Relaxed surfaces of Ba3O4 (P63/mmc)

Miller indices refer to the conventional cell with roughly a = 4.5 Å, c = 18.6 Å. A slab's termination, or an adsorbate's site, needn't be the most stable one. Unless it was free, the lattice is the bulk crystal's, which may come from another functional.

A (0001) slab (6 Ba and 8 O atoms), relaxed in r2SCAN with the first 5 atoms held:
14
Lattice="4.4816 0 0 -2.2408 3.8812 0 0 0 31.8987" pbc="T T F"
Ba 2.241 1.294 14.634
O 0 2.587 14.712
O 2.241 1.294 17.186
Ba 0 2.587 17.921
O 2.241 1.294 18.655
O 0 2.587 7.912
Ba 2.241 1.294 8.77
O 0 2.587 9.395
O 2.241 1.294 11.808
Ba 0 2.587 11.916
Ba 2.241 1.294 21.293
O 0 2.587 21.405
O 2.241 1.294 23.885
Ba 0 2.587 24.053

A (0001) slab (6 Ba and 8 O atoms), relaxed in r2SCAN:
14
Lattice="4.4816 0 0 -2.2408 3.8812 0 0 0 31.6606" pbc="T T F"
Ba 0 2.587 7.967
O 2.241 1.294 8.241
O 0 2.587 10.425
Ba 2.241 1.294 11.142
O 0 2.587 11.89
O 2.241 1.294 14.436
Ba 0 2.587 14.471
Ba 2.241 1.294 17.19
O 0 2.587 17.225
O 2.241 1.294 19.771
Ba 0 2.587 20.519
O 2.241 1.294 21.235
O 0 2.587 23.42
Ba 2.241 1.294 23.693
